Relaxed structures: P42/mnm Ti2N(210) on P-6m2 MoC(10-10)

1 cell of Ti2N(210) on 4 of MoC(10-10), with [001] along [1-210]; the film is strained by +2.2% and −3.8% in the plane and +0.3% along its normal. The learned potential PET-MAD placed the film on the substrate, for up to three pairs of terminations. DFT then relaxed up to 6 Å on each side of the interface, with the rest of the substrate held and the rest of the film rigid, and the same atoms of each slab alone.

The interface (20 C, 20 Mo, 12 N and 24 Ti atoms), relaxed in r2SCAN+rVV10:
76
Lattice="0 2.9088 0 -11.2787 0 0 0 0 38.4" pbc="T T F"
Mo -8.46 2.904 7.012
Mo -5.64 2.904 7.012
Mo -2.82 2.904 7.012
Mo -0.001 2.904 7.012
C -9.871 1.449 7.712
C -7.051 1.449 7.712
C -4.232 1.449 7.712
C -1.412 1.449 7.712
Mo -8.46 1.454 9.436
Mo -5.64 1.454 9.436
Mo -2.821 1.454 9.436
Mo -0.001 1.454 9.436
C -9.873 0 10.279
C -7.054 0 10.279
C -4.234 0 10.279
C -1.414 0 10.279
Mo -8.459 0 11.955
Mo -5.639 0 11.955
Mo -2.82 0 11.955
Mo 0 0 11.955
C -9.869 1.454 12.795
C -7.049 1.454 12.795
C -4.229 1.454 12.795
C -1.41 1.454 12.795
Mo -11.276 1.454 14.456
Mo -8.448 1.454 14.469
Mo -5.635 1.454 14.489
Mo -2.825 1.454 14.461
C -9.866 0 15.28
C -7.037 0 15.327
C -4.235 0 15.336
C -1.405 0 15.255
Mo -11.268 0 16.937
Mo -8.451 0 16.97
Mo -2.817 0 16.974
Mo -5.614 0 17.052
C -1.42 1.454 17.486
C -9.845 1.455 17.641
C -7.027 1.455 17.855
C -4.121 1.455 18.075
Ti -1.637 1.455 19.428
Ti -7.212 0 19.489
Ti -4.256 0 19.646
Ti -9.948 1.455 19.638
N -0.151 0 19.773
N -7.961 1.455 20.731
Ti -5.96 1.455 21.627
Ti -0.473 0 21.733
N -4.539 0 21.834
Ti -8.519 0.001 22.029
Ti -3.13 1.454 22.125
N -1.112 1.454 22.978
Ti -10.385 1.455 23.768
Ti -5.059 0 23.884
N -8.976 0.002 24.092
Ti -1.625 2.908 24.281
Ti -7.594 1.458 24.574
N -5.58 1.455 25.203
Ti -3.563 1.449 25.832
Ti -9.661 2.908 26.056
N -2.194 2.908 26.309
Ti -6.097 2.907 26.54
Ti -0.821 1.453 26.707
N -10.105 1.454 27.372
Ti -8.115 1.453 28.146
Ti -2.768 2.906 28.306
N -6.703 2.907 28.565
Ti -10.643 2.907 28.678
Ti -5.243 1.45 28.818
N -3.283 1.452 29.661
Ti -1.233 1.451 30.303
Ti -6.935 2.902 30.671
N -11.11 2.906 30.786
Ti -9.754 1.452 30.888
Ti -3.846 2.906 30.879
N -7.902 1.447 31.391

The strained slab of P42/mnm Ti2N(210) alone (12 N and 24 Ti atoms), relaxed in r2SCAN+rVV10:
36
Lattice="0 2.9088 0 -11.2787 0 0 0 0 25.6" pbc="T T F"
Ti -1.427 1.456 6.839
Ti -7.3 0.002 6.887
N -0.036 0.001 6.904
Ti -4.044 0.001 7.224
Ti -9.914 1.456 7.332
N -7.859 1.456 8.095
Ti -5.844 1.456 8.876
Ti -0.451 0.001 9.03
N -4.413 0.001 9.223
Ti -8.355 0.002 9.431
Ti -3.004 1.455 9.533
N -1.016 1.455 10.342
Ti -10.306 1.456 11.058
Ti -5.009 0.001 11.213
N -8.902 0.003 11.443
Ti -1.519 0 11.65
Ti -7.535 1.459 11.92
N -5.521 1.456 12.549
Ti -3.504 1.45 13.178
Ti -9.602 0 13.403
N -2.135 0 13.655
Ti -6.038 2.908 13.886
Ti -0.762 1.454 14.053
N -10.046 1.455 14.718
Ti -8.056 1.454 15.493
Ti -2.709 2.907 15.652
N -6.644 2.908 15.912
Ti -10.584 2.908 16.025
Ti -5.184 1.451 16.165
N -3.224 1.453 17.008
Ti -1.174 1.452 17.649
Ti -6.876 2.903 18.017
N -11.051 2.907 18.133
Ti -9.695 1.453 18.234
Ti -3.787 2.907 18.226
N -7.843 1.448 18.737

The interface (20 C, 20 Mo, 12 N and 24 Ti atoms), relaxed in r2SCAN+rVV10:
76
Lattice="0 2.9088 0 -11.2787 0 0 0 0 38.4" pbc="T T F"
Mo -8.46 2.904 7.213
Mo -5.64 2.904 7.213
Mo -2.82 2.904 7.213
Mo -0.001 2.904 7.213
C -9.871 1.449 7.913
C -7.051 1.449 7.913
C -4.232 1.449 7.913
C -1.412 1.449 7.913
Mo -8.46 1.454 9.637
Mo -5.64 1.454 9.637
Mo -2.821 1.454 9.637
Mo -0.001 1.454 9.637
C -9.873 0 10.48
C -7.054 0 10.48
C -4.234 0 10.48
C -1.414 0 10.48
Mo -8.459 0 12.156
Mo -5.639 0 12.156
Mo -2.82 0 12.156
Mo 0 0 12.156
C -9.869 1.454 12.996
C -7.049 1.454 12.996
C -4.229 1.454 12.996
C -1.41 1.454 12.996
Mo -8.463 1.455 14.669
Mo -5.639 1.455 14.678
Mo -2.816 1.455 14.667
Mo -0.002 1.455 14.67
C -9.884 0.001 15.503
C -7.053 0 15.508
C -4.226 0.001 15.517
C -1.402 0.001 15.488
Mo -11.27 0.001 17.198
Mo -8.497 0.001 17.17
Mo -5.603 0.001 17.195
Mo -2.802 0.001 17.178
C -1.393 1.455 17.807
C -9.892 1.455 18.01
C -7.058 1.455 17.961
C -4.119 1.456 18.227
Ti -7.086 0.001 19.519
Ti -2.098 1.456 19.657
Ti -4.504 0.002 19.852
Ti -9.725 1.456 20.085
N -5.861 1.456 20.383
N -8.438 0.002 20.957
N -2.768 0.002 20.988
Ti -0.817 0.002 21.793
Ti -7.066 1.455 21.957
N -10.725 1.456 22.161
Ti -3.329 1.457 22.333
Ti -9.446 0.001 22.731
N -7.353 0.001 23.368
Ti -5.372 0.003 24.02
Ti -0.22 1.457 24.178
N -4.006 1.458 24.381
Ti -7.848 1.454 24.675
Ti -2.668 0.006 24.899
N -0.653 0.003 25.528
Ti -9.916 2.906 26.157
Ti -4.734 1.456 26.381
N -8.565 1.453 26.631
Ti -1.174 1.455 26.856
Ti -7.182 2.907 27.029
N -5.182 0.001 27.691
Ti -3.202 2.907 28.539
Ti -9.11 1.452 28.651
N -1.778 1.453 28.847
Ti -5.741 1.453 28.988
Ti -0.334 2.905 29.159
N -9.636 2.907 30.004
Ti -7.549 2.905 30.64
Ti -2.047 1.45 30.903
N -6.126 1.451 31.103
Ti -10.229 1.452 31.213
Ti -4.735 2.906 31.159

The strained slab of P42/mnm Ti2N(210) alone (12 N and 24 Ti atoms), relaxed in r2SCAN+rVV10:
36
Lattice="0 2.9088 0 -11.2787 0 0 0 0 25.6" pbc="T T F"
Ti -7.479 0.002 6.87
N -6.157 1.457 7.34
Ti -2.277 1.458 7.406
Ti -9.979 1.457 7.938
Ti -4.897 0.003 7.954
N -8.596 0.002 8.427
N -2.848 0.003 8.598
Ti -7.183 1.456 9.343
Ti -0.886 0.003 9.353
N -10.786 1.457 9.788
Ti -3.314 1.458 9.963
Ti -9.453 0.002 10.311
N -7.396 0.001 10.82
Ti -5.405 0.003 11.406
Ti -0.248 1.457 11.716
N -4.056 1.459 11.906
Ti -7.861 1.455 12.192
Ti -2.682 0.006 12.416
N -0.667 0.003 13.045
Ti -9.93 2.906 13.675
Ti -4.748 1.457 13.899
N -8.579 1.454 14.148
Ti -1.187 1.456 14.373
Ti -7.196 2.908 14.546
N -5.196 0.001 15.208
Ti -3.215 2.908 16.056
Ti -9.123 1.452 16.168
N -1.792 1.454 16.364
Ti -5.755 1.454 16.506
Ti -0.347 2.906 16.676
N -9.65 2.907 17.521
Ti -7.562 2.905 18.157
Ti -2.061 1.45 18.421
N -6.14 1.452 18.621
Ti -10.242 1.453 18.731
Ti -4.748 2.906 18.676
